Relaxed structures: I4/mmm Ba2SnO4(001) on R-3 CaPdF6(11-20)

5 cells of Ba2SnO4(001) on 2 of CaPdF6(11-20), with [1-10] along [1-10-1]; the film is strained by +3.1% and −3.0% in the plane and +0.3% along its normal. The learned potential PET-MAD placed the film on the substrate, for up to three pairs of terminations. DFT then relaxed up to 6 Å on each side of the interface, with the rest of the substrate held and the rest of the film rigid, and the same atoms of each slab alone.

The interface (30 Ba, 16 Ca, 96 F, 60 O, 16 Pd and 15 Sn atoms), relaxed in r2SCAN+rVV10:
233
Lattice="5.7043 0 0 2.4385 15.0514 0 0 0 53.76" pbc="T T F"
F 2.009 0.229 6.875
F 3.228 7.755 6.875
F 4.578 0.406 7.604
F 5.798 7.932 7.604
F 2.948 2.508 8.011
F 4.167 10.034 8.011
Pd 2.931 0.628 8.438
Pd 4.15 8.153 8.438
F 4.145 6.285 8.925
F 5.364 13.81 8.925
Ca 3.508 4.233 9.268
Ca 4.727 11.758 9.268
F 1.25 0.829 9.405
F 2.47 8.355 9.405
F 5.589 3.382 9.451
F 6.809 10.908 9.451
F 3.892 1.003 10.099
F 5.111 8.529 10.099
F 1.378 5.46 10.25
F 2.597 12.986 10.25
F 2.332 3.119 10.797
F 3.551 10.645 10.797
Ca 5.705 0.17 11.067
Pd 0.635 3.895 11.144
Ca 6.924 7.696 11.067
Pd 1.855 11.421 11.144
F 4.57 4.612 11.512
F 5.789 12.137 11.512
F 5.704 2.305 11.972
F 3.133 6.895 12.016
F 6.923 9.831 11.972
F 4.352 14.421 12.016
F 3.131 1.699 12.752
F 1.418 4.46 12.79
F 4.351 9.224 12.752
F 2.637 11.986 12.79
F 5.749 6.913 12.88
F 6.968 14.439 12.88
Pd 2.852 0 13.568
Ca 3.462 3.763 13.568
Pd 4.071 7.526 13.568
Ca 4.681 11.289 13.568
F 1.174 0.612 14.257
F 2.394 8.138 14.257
F 3.762 5.841 14.423
F 4.982 13.367 14.423
F 5.394 3.103 14.553
F 6.614 10.629 14.553
F 3.772 0.66 15.112
F 4.991 8.186 15.112
F 0.919 5.447 15.242
F 2.138 12.973 15.242
F 2.287 3.151 15.409
F 3.507 10.676 15.409
Ca 0 0 16.097
Pd 0.61 3.763 16.097
Ca 1.219 7.526 16.097
Pd 1.829 11.289 16.097
F 4.636 4.375 16.786
F 5.855 11.901 16.786
F 6.005 2.078 16.952
F 7.224 9.604 16.952
F 3.152 6.866 17.082
F 4.371 14.392 17.082
F 1.529 4.423 17.641
F 2.748 11.949 17.641
F 3.161 1.685 17.771
F 4.38 9.21 17.771
F 5.749 6.913 17.938
F 6.968 14.439 17.938
Pd 2.852 0 18.626
Ca 3.462 3.763 18.626
Pd 4.071 7.526 18.626
Ca 4.681 11.289 18.626
F 1.174 0.612 19.315
F 2.394 8.138 19.315
F 3.762 5.841 19.481
F 4.982 13.367 19.481
F 5.394 3.103 19.611
F 6.614 10.629 19.611
F 3.772 0.66 20.17
F 4.991 8.186 20.17
F 0.919 5.447 20.3
F 2.138 12.973 20.3
F 2.287 3.151 20.467
F 3.507 10.676 20.467
Ca 0 0 21.155
Pd 0.61 3.763 21.155
Ca 1.219 7.526 21.155
Pd 1.829 11.289 21.155
F 5.859 11.891 21.837
F 4.64 4.33 21.885
F 3.225 6.792 21.85
F 4.522 14.299 21.858
F 5.975 2.079 21.992
F 7.244 9.614 22.006
F 1.625 4.317 22.676
F 4.661 8.902 22.727
F 2.745 11.937 22.691
F 3.236 1.368 22.83
F 5.77 6.6 23.043
F 6.948 14.15 23.317
Pd 3.988 7.275 23.521
Ca 4.643 10.994 23.512
Pd 5.139 14.756 23.599
F 0.953 0.362 23.847
Ca 3.736 3.446 23.807
F 2.259 8.014 23.907
F 3.193 5.681 24.365
F 4.52 13.097 24.351
F 4.923 1.825 24.793
F 6.369 10.563 24.791
F 5.64 4.583 24.876
F 2.175 2.839 25.217
Ca 1.09 6.537 25.235
F 4.784 7.701 25.219
F 3.351 10.336 25.154
F 3.161 0.027 25.459
Ca 7.836 14.864 25.594
Pd 6.204 3.106 26.132
Pd 1.839 10.563 26.309
F 7.698 12.547 26.277
F 1.638 8.652 26.464
F 4.498 3.395 26.985
F 1.399 5.37 27.007
F 0.711 1.266 27.08
F 6.069 10.796 27.51
F 3.07 10.627 27.764
Ba 4.69 9.09 29.324
Ba 2.016 0.243 29.392
Ba 1.907 6.059 29.395
Ba 7.402 12.29 29.431
O 4.862 0.029 29.486
O 1.977 3.089 29.496
Ba 4.83 3.124 29.483
O 4.748 6.284 29.527
O 1.76 8.772 29.535
O 4.59 12.5 29.491
O 3.189 10.657 31.301
O 6.039 10.654 31.357
Sn 4.895 0.115 31.518
O 0.587 1.611 31.49
O 3.432 1.612 31.503
Sn 1.974 3.127 31.516
O 3.377 4.621 31.495
O 6.216 4.634 31.494
Sn 4.75 6.148 31.537
Sn 1.816 9.143 31.504
Sn 4.568 12.167 31.481
O 3.102 13.676 31.585
O 6.138 7.64 31.712
O 3.295 7.654 31.651
O 5.965 13.656 31.656
Ba 2.048 0.134 33.435
Ba 4.828 3.121 33.438
Ba 1.903 6.099 33.442
Ba 4.663 9.201 33.425
Ba 7.429 12.131 33.425
O 4.551 12.04 33.547
O 4.913 0.172 33.592
O 1.971 3.124 33.576
O 4.743 6.052 33.604
O 1.829 9.306 33.563
O 2.057 0.115 36.08
O 4.826 3.126 36.08
O 1.891 6.136 36.08
O 4.661 9.146 36.08
O 7.43 12.156 36.08
Ba 4.91 0.117 36.201
Ba 1.975 3.127 36.201
Ba 4.744 6.138 36.201
Ba 1.809 9.148 36.201
Ba 4.579 12.158 36.201
Sn 2.057 0.115 38.153
O 0.59 1.621 38.153
O 3.442 1.62 38.153
Sn 4.827 3.126 38.153
O 3.359 4.631 38.153
O 6.211 4.63 38.153
Sn 1.892 6.136 38.153
O 3.277 7.641 38.153
O 6.129 7.641 38.153
Sn 4.661 9.146 38.153
O 3.194 10.652 38.153
O 6.046 10.651 38.153
Sn 7.431 12.156 38.153
O 3.111 13.661 38.153
O 5.963 13.662 38.153
Ba 4.91 0.117 40.104
Ba 1.975 3.127 40.104
Ba 4.744 6.137 40.104
Ba 1.809 9.148 40.104
Ba 4.579 12.158 40.104
O 2.057 0.116 40.227
O 4.826 3.126 40.227
O 1.892 6.136 40.227
O 4.661 9.147 40.227
O 7.431 12.157 40.227
O 4.91 0.118 42.726
O 1.975 3.128 42.726
O 4.744 6.139 42.726
O 1.81 9.149 42.726
O 4.579 12.159 42.726
Ba 2.056 0.117 42.852
Ba 4.825 3.127 42.852
Ba 1.89 6.138 42.852
Ba 4.66 9.148 42.852
Ba 7.429 12.158 42.852
Sn 4.91 0.117 44.797
O 0.59 1.622 44.791
O 3.442 1.621 44.799
Sn 1.975 3.127 44.797
O 3.36 4.632 44.791
O 6.211 4.631 44.799
Sn 4.745 6.137 44.797
O 3.276 7.642 44.799
O 6.129 7.643 44.791
Sn 1.81 9.147 44.797
O 3.194 10.653 44.791
O 6.045 10.652 44.799
Sn 4.579 12.158 44.797
O 3.111 13.662 44.799
O 5.964 13.663 44.791
Ba 2.061 0.118 46.74
Ba 4.83 3.128 46.74
Ba 1.895 6.138 46.74
Ba 4.665 9.149 46.74
Ba 7.434 12.159 46.74
O 4.91 0.115 46.837
O 1.975 3.126 46.837
O 4.745 6.136 46.837
O 1.81 9.146 46.837
O 4.579 12.156 46.837

The strained slab of I4/mmm Ba2SnO4(001) alone (30 Ba, 60 O and 15 Sn atoms), relaxed in r2SCAN+rVV10:
105
Lattice="5.7043 0 0 2.4385 15.0514 0 0 0 30.72" pbc="T T F"
O 4.991 0.062 6.67
O 2.055 3.077 6.669
O 4.824 6.089 6.67
O 1.892 9.091 6.67
O 4.657 12.112 6.669
Ba 2.137 0.072 6.782
Ba 4.907 3.084 6.781
Ba 1.972 6.096 6.782
Ba 4.74 9.102 6.782
Ba 7.512 12.118 6.782
Sn 4.989 0.069 8.71
O 0.669 1.574 8.717
O 3.522 1.573 8.707
Sn 2.055 3.079 8.708
O 3.44 4.583 8.718
O 6.292 4.585 8.708
Sn 4.824 6.089 8.71
O 3.357 7.594 8.712
O 6.208 7.594 8.72
Sn 1.889 9.099 8.709
O 3.274 10.604 8.716
O 6.126 10.605 8.705
Sn 4.659 12.11 8.709
O 3.192 13.615 8.712
O 6.044 13.614 8.72
Ba 2.138 0.07 10.665
Ba 4.907 3.079 10.665
Ba 1.972 6.089 10.665
Ba 4.742 9.101 10.665
Ba 7.511 12.109 10.665
O 4.989 0.07 10.781
O 2.055 3.077 10.78
O 4.825 6.086 10.781
O 1.889 9.102 10.78
O 4.66 12.106 10.78
O 2.137 0.067 13.287
O 4.906 3.078 13.287
O 1.971 6.088 13.287
O 4.741 9.098 13.287
O 7.51 12.108 13.287
Ba 4.989 0.069 13.408
Ba 2.055 3.079 13.408
Ba 4.824 6.089 13.408
Ba 1.889 9.1 13.408
Ba 4.659 12.11 13.408
Sn 2.137 0.067 15.36
O 0.67 1.573 15.36
O 3.522 1.572 15.36
Sn 4.907 3.078 15.36
O 3.439 4.583 15.36
O 6.291 4.582 15.36
Sn 1.972 6.088 15.36
O 3.357 7.593 15.36
O 6.209 7.593 15.36
Sn 4.741 9.098 15.36
O 3.274 10.603 15.36
O 6.126 10.603 15.36
Sn 7.511 12.108 15.36
O 3.191 13.613 15.36
O 6.043 13.614 15.36
Ba 4.99 0.069 17.311
Ba 2.055 3.079 17.311
Ba 4.824 6.089 17.311
Ba 1.889 9.1 17.311
Ba 4.659 12.11 17.311
O 2.137 0.068 17.435
O 4.906 3.078 17.435
O 1.972 6.088 17.435
O 4.741 9.099 17.435
O 7.51 12.109 17.435
O 4.99 0.07 19.934
O 2.055 3.08 19.934
O 4.824 6.091 19.934
O 1.89 9.101 19.934
O 4.659 12.111 19.934
Ba 2.136 0.069 20.059
Ba 4.905 3.079 20.059
Ba 1.97 6.09 20.059
Ba 4.74 9.1 20.059
Ba 7.509 12.11 20.059
Sn 4.99 0.069 22.005
O 0.67 1.574 21.999
O 3.521 1.573 22.007
Sn 2.055 3.079 22.005
O 3.44 4.584 21.999
O 6.291 4.583 22.007
Sn 4.825 6.089 22.005
O 3.356 7.593 22.007
O 6.209 7.594 21.999
Sn 1.89 9.099 22.005
O 3.274 10.605 21.999
O 6.125 10.604 22.007
Sn 4.659 12.11 22.005
O 3.191 13.614 22.007
O 6.044 13.615 21.999
Ba 2.14 0.07 23.948
Ba 4.91 3.08 23.948
Ba 1.975 6.09 23.948
Ba 4.744 9.1 23.948
Ba 7.514 12.111 23.948
O 4.99 0.067 24.045
O 2.055 3.078 24.045
O 4.825 6.088 24.045
O 1.89 9.098 24.045
O 4.659 12.108 24.045
